Relaxed structures from a DFT study of interstitial H in amorphous In-Ga-Zn oxide (In:Ga:Zn = 1:1:4)

They can include metastable forms and reference structures, such as a clean host or a free molecule. Learned potentials proposed many of the starting structures, and made any amorphous part.

A periodic cell (Ga12HIn12O84Zn48, charge -1), relaxed in r2SCAN:
157
Lattice="12.4607 0 0 0 12.4607 0 0 0 12.4607" pbc="T T T"
O 1.989 2.35 0.027
Zn 3.804 3.169 0.044
O 10.762 6.435 0.019
Zn 11.32 8.27 0.04
Zn 9.41 10.439 0.041
O 7.571 7.804 0.08
Zn 5.858 12.107 0.056
Zn 2.302 0.476 0.154
O 2.515 9.983 0.169
O 7.865 11.637 0.275
Zn 1.211 5.644 0.421
Zn 7.674 5.863 0.437
Zn 6.894 2.802 0.521
In 2.47 8.01 0.517
O 11.49 1.488 0.585
O 3.211 4.925 0.727
O 4.122 0.099 0.787
Ga 4.536 6.108 1.135
O 0.611 7.457 1.213
In 0.164 3.025 1.28
O 5.459 9.949 1.404
Ga 11.831 12.386 1.419
O 8.488 1.998 1.456
O 5.244 2.933 1.487
O 10.114 9.235 1.485
Zn 3.702 10.816 1.521
O 10.573 3.95 1.62
O 1.179 11.998 1.598
O 6.15 5.704 1.772
Ga 10.565 5.837 1.754
Zn 8.459 8.277 1.781
Zn 8.073 0.223 2.022
O 8.833 6.345 1.995
O 3.615 7.34 2.223
Zn 4.648 1.221 2.296
O 0.99 4.641 2.342
Zn 2.816 3.946 2.47
Zn 5.178 8.48 2.729
O 3.019 2.045 2.914
O 6.179 0.276 3.071
In 9.342 2.999 3.119
O 7.147 8.717 3.12
O 11.3 12.016 3.102
Zn 0.511 7.702 3.179
Zn 6.698 10.706 3.229
Ga 1.283 11.001 3.224
Zn 5.771 3.858 3.267
Zn 7.371 6.083 3.254
O 3.053 10.454 3.263
O 11.334 6.427 3.407
O 0.125 9.605 3.403
In 10.465 10.117 3.388
O 8.576 11.356 3.357
O 0.167 2.371 3.516
O 7.671 4.119 3.635
O 4.035 4.762 3.693
Ga 1.794 1.679 4.18
In 12.385 4.659 4.197
Ga 3.553 6.487 4.22
Zn 11.54 0.933 4.409
O 1.733 6.768 4.37
O 5.061 7.498 4.418
O 9.589 1.449 4.57
O 1.386 12.353 4.586
O 10.431 4.013 4.734
Zn 5.851 1.139 4.837
O 8.12 6.656 4.924
O 9.75 9.029 4.948
Zn 3.946 10.929 4.878
O 5.871 10.291 5.021
Zn 10.224 7.166 5.061
Zn 8.636 12.27 5.092
O 5.585 3.007 5.173
In 6.807 8.336 5.234
Zn 8.653 4.854 5.325
Zn 3.793 3.771 5.585
O 2.241 2.603 5.697
H 12.044 7.71 5.735
O 4.378 0.214 5.808
O 3.454 5.701 6.134
O 0.474 4.836 6.238
O 7.154 0.52 6.296
O 11.936 1.264 6.3
Zn 1.563 6.477 6.321
O 2.686 10.438 6.287
In 10.14 2.512 6.413
Ga 1.415 11.78 6.395
Zn 5.883 11.525 6.553
O 9.395 11.46 6.721
O 8.456 3.64 6.752
Zn 12.273 8.945 6.761
Zn 9.414 9.547 6.808
O 12.378 10.851 6.769
O 9.98 6.276 6.872
In 6.475 3.368 7.134
O 7.75 8.483 7.119
O 6.38 5.497 7.179
In 0.849 2.714 7.275
O 4.9 8.017 7.283
Zn 3.8 1.164 7.433
Ga 4.729 6.217 7.353
Zn 11.511 5.268 7.546
Zn 8.036 6.449 7.478
Zn 11.082 12.147 7.546
O 4.36 3.116 7.635
O 1.867 0.585 7.726
O 1.472 7.929 7.664
In 3.285 9.193 7.746
Zn 8.275 0.16 7.927
O 11.396 3.403 7.983
O 10.755 8.918 8.138
O 5.212 10.555 8.092
O 9.8 1.31 8.174
Zn 6.324 8.897 8.354
Zn 10.232 7.184 8.728
O 1.825 3.471 9.025
O 3.969 5.762 9.006
O 4.925 0.793 9.106
Ga 3.574 3.956 9.107
O 6.984 3.142 9.205
O 11.885 6.276 9.33
Zn 0.895 0.151 9.383
Ga 10.592 2.412 9.478
O 8.6 6.347 9.456
Ga 5.713 11.633 9.49
O 11.586 11.682 9.462
O 7.519 11.872 9.507
In 0.99 7.662 9.725
O 3.023 8.881 9.789
Zn 10.989 9.906 9.816
O 12.286 1.724 10.061
Ga 5.728 2.159 10.098
Zn 8.206 4.445 10.073
O 6.497 8.437 10.133
Zn 3.825 7.026 10.409
O 10.08 3.9 10.478
O 4.358 3.277 10.652
Zn 8.307 7.888 10.662
Zn 1.097 3.018 10.784
Zn 3.216 10.516 10.838
O 1.843 11.916 10.938
O 9.641 1.433 10.995
Zn 11.3 5.315 10.976
O 12.457 9.014 10.989
Zn 8.128 0.346 11.089
Zn 11.238 0.346 11.139
O 9.69 9.189 11.057
O 5.135 10.881 11.089
O 2.012 6.729 11.282
O 6.448 1.361 11.614
Zn 0.69 10.583 11.922
O 7.87 4.192 12.044
O 0.21 4.294 11.955
In 5.931 9.01 12.018
O 4.519 7.406 12.178
Zn 9.654 2.932 12.364
O 11.335 11.298 12.447

A periodic cell (Ga12HIn12O84Zn48, charge -1), relaxed in HSE06:
157
Lattice="12.4607 0 0 0 12.4607 0 0 0 12.4607" pbc="T T T"
O 1.988 2.345 0.037
Zn 3.797 3.177 0.04
O 10.798 6.432 0.029
Zn 5.849 12.104 0.04
O 7.56 7.803 0.066
Zn 9.408 10.473 0.051
Zn 2.301 0.47 0.159
O 2.513 9.963 0.167
O 7.866 11.664 0.275
Zn 1.205 5.643 0.438
Zn 7.67 5.863 0.44
Zn 6.892 2.804 0.521
In 2.485 7.998 0.513
O 11.505 1.489 0.604
O 3.213 4.925 0.74
O 4.118 0.086 0.792
Ga 4.54 6.105 1.131
O 0.667 7.423 1.234
In 0.165 3.026 1.28
O 5.456 9.928 1.374
Ga 11.838 12.384 1.425
O 8.487 2.012 1.468
O 5.242 2.934 1.489
O 10.091 9.256 1.485
Zn 3.705 10.796 1.516
O 10.578 3.955 1.638
O 1.177 11.984 1.599
O 6.154 5.71 1.766
Ga 10.58 5.841 1.758
Zn 8.449 8.277 1.764
Zn 8.06 0.234 2.027
O 8.849 6.353 1.98
O 3.648 7.35 2.206
Zn 4.64 1.22 2.285
O 0.986 4.612 2.37
Zn 2.822 3.948 2.486
Zn 5.205 8.472 2.72
O 3.026 2.05 2.942
O 6.177 0.286 3.078
In 9.336 3.003 3.122
O 7.16 8.738 3.115
O 11.297 12.01 3.1
Zn 7.397 6.066 3.242
Zn 0.535 7.7 3.18
Ga 1.282 10.998 3.227
Zn 5.766 3.851 3.276
O 3.05 10.467 3.262
Zn 6.712 10.724 3.256
O 11.35 6.408 3.411
O 0.12 9.608 3.395
In 10.47 10.116 3.381
O 8.586 11.367 3.362
O 0.167 2.358 3.523
O 7.67 4.115 3.631
O 4.041 4.772 3.699
Ga 1.791 1.674 4.19
In 12.352 4.62 4.19
Ga 3.584 6.495 4.235
Zn 11.532 0.932 4.408
O 1.796 6.854 4.386
O 5.101 7.485 4.416
O 9.591 1.461 4.57
O 1.386 12.348 4.592
O 10.417 4.001 4.735
Zn 5.852 1.136 4.862
O 8.136 6.654 4.914
O 9.769 9.034 4.94
Zn 3.936 10.914 4.885
O 5.863 10.271 5.016
Zn 10.235 7.168 5.063
Zn 8.646 12.278 5.096
O 5.585 3.006 5.187
In 6.835 8.333 5.205
Zn 8.645 4.847 5.328
Zn 3.788 3.765 5.588
O 2.227 2.604 5.704
H 12.054 7.7 5.736
O 4.375 0.204 5.814
O 3.463 5.695 6.137
O 0.467 4.845 6.203
O 7.153 0.487 6.291
O 11.926 1.267 6.303
Zn 1.563 6.483 6.298
O 2.689 10.44 6.311
In 10.133 2.511 6.415
Ga 1.418 11.777 6.398
Zn 5.872 11.505 6.545
O 8.438 3.616 6.736
O 9.402 11.463 6.727
Zn 12.273 8.947 6.776
Zn 9.41 9.551 6.796
O 12.387 10.852 6.778
O 9.976 6.265 6.875
In 6.465 3.395 7.141
O 7.733 8.489 7.094
O 6.38 5.509 7.182
In 0.844 2.701 7.274
O 4.863 8.007 7.321
Zn 3.8 1.149 7.443
Ga 4.723 6.21 7.362
Zn 11.521 5.261 7.532
Zn 8.032 6.47 7.485
Zn 11.085 12.151 7.541
O 4.365 3.106 7.641
O 1.859 0.581 7.729
O 1.463 7.919 7.681
In 3.261 9.181 7.753
Zn 8.28 0.165 7.922
O 11.404 3.398 7.968
O 10.738 8.921 8.138
O 5.21 10.559 8.096
O 9.794 1.329 8.174
Zn 6.304 8.899 8.335
Zn 10.245 7.172 8.713
O 1.823 3.455 9.017
O 3.973 5.739 9.009
O 4.927 0.786 9.111
Ga 3.567 3.941 9.101
O 6.964 3.157 9.203
O 11.889 6.274 9.329
Zn 0.892 0.147 9.391
Ga 10.596 2.415 9.475
O 8.599 6.367 9.457
Ga 5.719 11.628 9.49
O 11.576 11.696 9.461
O 7.516 11.894 9.507
In 0.98 7.659 9.731
O 3.009 8.883 9.784
Zn 10.993 9.915 9.803
O 12.284 1.728 10.061
Ga 5.719 2.159 10.09
Zn 8.204 4.451 10.074
O 6.531 8.511 10.126
Zn 3.795 7.012 10.4
O 10.079 3.905 10.461
O 4.344 3.265 10.646
Zn 8.304 7.91 10.658
Zn 1.097 3.012 10.788
Zn 3.213 10.511 10.843
O 1.836 11.908 10.944
O 9.646 1.442 11
Zn 11.31 5.304 10.977
O 12.453 9.016 10.972
Zn 8.117 0.374 11.087
Zn 11.24 0.359 11.145
O 9.71 9.191 11.081
O 5.13 10.881 11.082
O 2.004 6.736 11.277
O 6.435 1.371 11.61
Zn 0.69 10.57 11.929
O 7.875 4.194 12.043
O 0.217 4.288 11.964
In 5.915 8.995 12.004
O 4.525 7.385 12.156
Zn 9.644 2.938 12.366
Zn 11.214 8.293 12.417
O 11.339 11.31 12.448
